Relaxed structures from a DFT study of C on Si's site at the intrinsic stacking fault on (111) in Si (Fd-3m)

They can include metastable forms and reference structures, such as a clean host or a free molecule. Learned potentials proposed many of the starting structures, and made any amorphous part.

A guest at one site (CSi191), relaxed in r2SCAN:
192
Lattice="11.5496 -6.6682 0 0 13.3363 0 0 0 25.1894" pbc="T T T"
Si 0 0.002 0.324
Si 9.666 -3.42 2.332
Si 5.762 -3.326 2.335
C -0.001 0.003 2.337
Si 3.753 0.009 2.332
Si 7.7 0.002 2.337
Si 1.883 3.247 2.332
Si 5.787 3.343 2.335
Si 9.68 3.416 2.332
Si 0 6.656 2.335
Si 3.849 6.67 2.337
Si 7.796 6.678 2.332
Si 1.869 10.084 2.332
Si 1.648 -0.949 3.007
Si 0 1.906 3.007
Si 9.901 5.719 3.007
Si 7.694 -4.441 3.111
Si 9.638 -1.163 3.114
Si 5.721 -1.095 3.114
Si 3.855 2.227 3.111
Si 7.74 2.263 3.114
Si 1.911 5.505 3.114
Si 5.828 5.573 3.114
Si 0 8.887 3.111
Si 3.81 8.931 3.114
Si 1.869 -1.078 5.395
Si 0 2.159 5.395
Si 9.681 5.59 5.394
Si 7.704 -4.447 5.469
Si 5.766 -1.106 5.466
Si 9.625 -1.12 5.466
Si 3.846 2.221 5.469
Si 7.708 2.229 5.466
Si 1.924 5.548 5.466
Si 5.783 5.562 5.466
Si 0 8.897 5.469
Si 3.842 8.897 5.466
Si 3.813 -2.2 6.201
Si 0 4.403 6.201
Si 7.737 4.468 6.201
Si 9.63 -5.559 6.258
Si 7.694 -2.223 6.251
Si 1.919 1.109 6.258
Si 5.777 1.118 6.251
Si 9.629 1.108 6.251
Si 3.856 4.445 6.251
Si 1.921 7.776 6.251
Si 5.773 7.786 6.251
Si 0 11.122 6.258
Si 9.626 -5.557 8.614
Si 3.828 -2.209 8.576
Si 7.696 -2.222 8.607
Si 1.923 1.111 8.614
Si 5.777 1.115 8.607
Si 9.626 1.109 8.607
Si 0 4.421 8.576
Si 3.854 4.447 8.607
Si 7.721 4.459 8.576
Si 1.923 7.777 8.607
Si 5.772 7.783 8.607
Si 0 11.116 8.614
Si 5.759 -3.324 9.382
Si 9.623 -3.335 9.398
Si 0 0.001 9.408
Si 3.85 0.003 9.398
Si 7.7 0.001 9.4
Si 1.926 3.334 9.398
Si 5.791 3.344 9.382
Si 9.626 3.334 9.398
Si 0 6.651 9.382
Si 3.85 6.669 9.4
Si 7.7 6.671 9.398
Si 1.923 10.002 9.398
Si 5.768 -3.33 11.765
Si 9.626 -3.333 11.776
Si 0 0.001 11.782
Si 3.85 -0.001 11.776
Si 7.7 0.001 11.777
Si 1.924 3.336 11.776
Si 5.781 3.338 11.765
Si 9.623 3.335 11.776
Si 0 6.661 11.765
Si 3.85 6.669 11.777
Si 7.699 6.668 11.776
Si 1.926 10.003 11.776
Si 9.623 -5.556 12.573
Si 3.849 -2.222 12.577
Si 7.696 -2.224 12.568
Si 1.926 1.113 12.573
Si 5.775 1.115 12.568
Si 9.627 1.11 12.568
Si 0 4.446 12.577
Si 3.853 4.444 12.568
Si 7.7 4.446 12.577
Si 1.922 7.778 12.568
Si 5.774 7.784 12.568
Si 0 11.113 12.573
Si 9.624 -5.556 14.95
Si 7.699 -2.224 14.947
Si 1.926 1.112 14.95
Si 5.774 1.113 14.948
Si 9.626 1.112 14.947
Si 3.85 4.444 14.947
Si 1.924 7.78 14.947
Si 5.776 7.781 14.948
Si 0 11.114 14.95
Si 3.852 -2.224 14.957
Si 0 4.449 14.957
Si 7.697 4.444 14.957
Si 5.78 -3.336 15.75
Si 9.624 -3.334 15.745
Si 0 0.001 15.741
Si 3.85 0.001 15.745
Si 7.7 0.001 15.738
Si 1.926 3.334 15.745
Si 5.77 3.332 15.75
Si 9.626 3.334 15.745
Si 0 6.674 15.75
Si 3.85 6.669 15.738
Si 7.7 6.67 15.745
Si 1.925 10.003 15.745
Si 5.784 -3.339 18.113
Si 9.626 -3.335 18.105
Si 0 0.001 18.099
Si 3.848 0 18.105
Si 7.7 0.001 18.097
Si 1.923 3.334 18.105
Si 5.765 3.329 18.113
Si 9.625 3.337 18.105
Si 0 6.68 18.113
Si 3.85 6.669 18.098
Si 7.702 6.668 18.105
Si 1.924 10.005 18.105
Si 7.712 -4.452 18.912
Si 1.922 -1.109 18.894
Si 5.776 -1.111 18.888
Si 9.625 -1.109 18.888
Si 0 2.22 18.894
Si 3.838 2.216 18.912
Si 7.699 2.223 18.888
Si 1.925 5.559 18.888
Si 5.774 5.557 18.888
Si 9.628 5.559 18.894
Si 0 8.906 18.912
Si 3.851 8.891 18.888
Si 5.775 -1.112 21.246
Si 9.626 -1.109 21.246
Si 7.697 2.224 21.246
Si 1.923 5.56 21.246
Si 5.774 5.556 21.246
Si 3.852 8.892 21.246
Si 7.722 -4.457 21.282
Si 1.92 -1.107 21.256
Si 0 2.218 21.256
Si 3.827 2.211 21.282
Si 9.629 5.561 21.256
Si 0 8.918 21.282
Si 3.848 -2.221 22.032
Si 7.702 -2.222 22.035
Si 5.773 1.111 22.035
Si 9.624 1.115 22.035
Si 0 4.445 22.033
Si 3.848 4.446 22.035
Si 7.702 4.448 22.032
Si 1.925 7.783 22.035
Si 5.777 7.779 22.035
Si 9.657 -5.574 22.09
Si 1.893 1.094 22.09
Si 0 11.152 22.09
Si 3.842 -2.217 24.389
Si 7.697 -2.221 24.39
Si 5.776 1.114 24.39
Si 9.626 1.111 24.39
Si 0 4.438 24.39
Si 3.852 4.447 24.39
Si 7.707 4.451 24.39
Si 1.924 7.779 24.39
Si 5.773 7.783 24.39
Si 9.672 -5.583 24.474
Si 1.878 1.085 24.475
Si 0 11.171 24.475
Si 5.768 -3.329 25.169
Si 9.62 -3.338 25.174
Si 3.847 0.008 25.174
Si 7.7 0.001 25.174
Si 1.93 3.33 25.174
Si 5.782 3.339 25.169
Si 9.632 3.335 25.174
Si 0 6.662 25.169
Si 3.85 6.669 25.174
Si 7.702 6.677 25.174
Si 1.918 10.003 25.174

A guest at one site (CSi191), relaxed in r2SCAN:
192
Lattice="11.5496 -6.6682 0 0 13.3363 0 0 0 25.1894" pbc="T T T"
Si 0 0.001 1.991
Si 5.781 -3.337 2.333
Si 9.632 -3.332 2.329
Si 3.847 -0.007 2.329
Si 7.7 0.001 2.33
Si 1.917 3.336 2.329
Si 5.768 3.331 2.333
Si 9.62 3.34 2.329
Si 0 6.677 2.333
Si 3.85 6.669 2.33
Si 7.702 6.662 2.329
Si 1.93 10.009 2.329
Si 1.878 -1.083 3.028
Si 0 2.169 3.028
Si 9.672 5.585 3.028
Si 7.708 -4.449 3.112
Si 5.776 -1.113 3.113
Si 9.626 -1.108 3.113
Si 3.842 2.219 3.112
Si 7.697 2.223 3.113
Si 1.924 5.56 3.113
Si 5.774 5.556 3.113
Si 0 8.901 3.113
Si 3.852 8.891 3.113
Si 1.893 -1.092 5.413
Si 0 2.187 5.413
Si 9.656 5.576 5.413
Si 7.702 -4.446 5.469
Si 5.773 -1.109 5.468
Si 9.624 -1.113 5.468
Si 3.848 2.222 5.469
Si 7.702 2.224 5.468
Si 1.925 5.555 5.468
Si 5.777 5.559 5.468
Si 0 8.894 5.47
Si 3.847 8.892 5.468
Si 9.629 -5.559 6.246
Si 3.827 -2.209 6.221
Si 1.92 1.11 6.246
Si 0 4.42 6.221
Si 7.722 4.459 6.221
Si 0 11.12 6.246
Si 7.698 -2.223 6.256
Si 5.775 1.114 6.256
Si 9.626 1.111 6.256
Si 3.852 4.445 6.256
Si 1.923 7.779 6.256
Si 5.775 7.782 6.256
Si 9.627 -5.558 8.607
Si 3.837 -2.215 8.59
Si 7.698 -2.222 8.613
Si 1.921 1.11 8.607
Si 5.775 1.113 8.613
Si 9.625 1.111 8.613
Si 0 4.432 8.59
Si 3.85 4.446 8.613
Si 7.712 4.453 8.59
Si 1.924 7.78 8.613
Si 5.774 7.781 8.613
Si 0 11.118 8.607
Si 5.765 -3.328 9.392
Si 9.625 -3.336 9.401
Si 0 0.001 9.405
Si 3.847 0.001 9.401
Si 7.699 0.001 9.405
Si 1.924 3.333 9.401
Si 5.784 3.34 9.392
Si 9.626 3.337 9.401
Si 0 6.658 9.392
Si 3.85 6.669 9.404
Si 7.702 6.669 9.401
Si 1.923 10.005 9.401
Si 5.771 -3.331 11.773
Si 9.626 -3.333 11.78
Si 0 0.001 11.782
Si 3.849 -0.001 11.78
Si 7.7 0.001 11.781
Si 1.923 3.335 11.78
Si 5.779 3.337 11.773
Si 9.623 3.336 11.78
Si 0 6.664 11.773
Si 3.85 6.669 11.781
Si 7.7 6.668 11.78
Si 1.926 10.004 11.78
Si 9.624 -5.556 12.575
Si 3.85 -2.222 12.582
Si 7.698 -2.224 12.573
Si 1.925 1.112 12.576
Si 5.774 1.114 12.573
Si 9.627 1.111 12.573
Si 0 4.447 12.582
Si 3.851 4.445 12.573
Si 7.699 4.446 12.582
Si 1.922 7.779 12.573
Si 5.775 7.783 12.573
Si 0 11.114 12.576
Si 9.624 -5.556 14.953
Si 3.854 -2.224 14.963
Si 7.7 -2.223 14.952
Si 1.926 1.113 14.953
Si 5.774 1.113 14.952
Si 9.625 1.113 14.952
Si 3.85 4.445 14.952
Si 7.695 4.444 14.963
Si 0 4.451 14.963
Si 1.924 7.781 14.952
Si 5.775 7.781 14.952
Si 0 11.113 14.953
Si 9.623 -3.333 15.748
Si 0 0.001 15.741
Si 3.851 0.002 15.748
Si 7.7 0.001 15.743
Si 1.926 3.335 15.748
Si 9.625 3.334 15.748
Si 3.85 6.669 15.743
Si 7.699 6.67 15.748
Si 1.925 10.002 15.748
Si 5.783 -3.338 15.758
Si 5.767 3.33 15.758
Si 0 6.678 15.758
Si 5.791 -3.343 18.123
Si 9.626 -3.333 18.108
Si 0 0.001 18.097
Si 3.85 -0.001 18.108
Si 7.7 0.001 18.102
Si 1.924 3.336 18.108
Si 5.758 3.326 18.124
Si 9.623 3.335 18.108
Si 0 6.688 18.123
Si 3.85 6.669 18.102
Si 7.699 6.668 18.108
Si 1.926 10.004 18.108
Si 7.721 -4.457 18.927
Si 1.924 -1.11 18.887
Si 5.778 -1.114 18.893
Si 9.626 -1.106 18.893
Si 0 2.222 18.887
Si 3.828 2.211 18.927
Si 7.696 2.223 18.893
Si 1.924 5.562 18.893
Si 5.772 5.555 18.893
Si 9.626 5.558 18.887
Si 0 8.917 18.927
Si 3.854 8.891 18.893
Si 1.919 -1.107 21.244
Si 0 2.217 21.244
Si 9.63 5.561 21.244
Si 7.737 -4.466 21.303
Si 5.777 -1.116 21.251
Si 9.629 -1.106 21.251
Si 3.812 2.202 21.303
Si 7.694 2.224 21.251
Si 1.921 5.562 21.251
Si 5.773 5.552 21.251
Si 0 8.935 21.303
Si 3.856 8.893 21.251
Si 3.846 -2.22 22.034
Si 7.708 -2.227 22.038
Si 5.767 1.108 22.038
Si 9.625 1.122 22.038
Si 0 4.442 22.034
Si 3.842 4.441 22.038
Si 7.704 4.449 22.034
Si 1.925 7.79 22.038
Si 5.784 7.776 22.038
Si 9.682 -5.589 22.109
Si 1.869 1.079 22.109
Si 0 11.18 22.109
Si 7.739 -2.26 24.39
Si 3.855 -2.225 24.391
Si 5.722 1.097 24.39
Si 9.638 1.166 24.39
Si 3.81 4.408 24.389
Si 7.695 4.443 24.391
Si 0 4.452 24.391
Si 1.911 7.834 24.39
Si 5.828 7.765 24.39
Si 9.901 -5.716 24.496
Si 1.648 0.952 24.496
Si 0 11.434 24.496
Si 9.68 -3.413 25.17
Si 5.787 -3.34 25.167
C 0 0.001 25.167
Si 3.753 -0.007 25.17
Si 7.7 0.001 25.166
Si 1.87 3.255 25.17
Si 5.763 3.328 25.168
Si 9.666 3.423 25.17
Si 0 6.683 25.167
Si 3.85 6.669 25.166
Si 7.797 6.661 25.17
Si 1.884 10.091 25.17
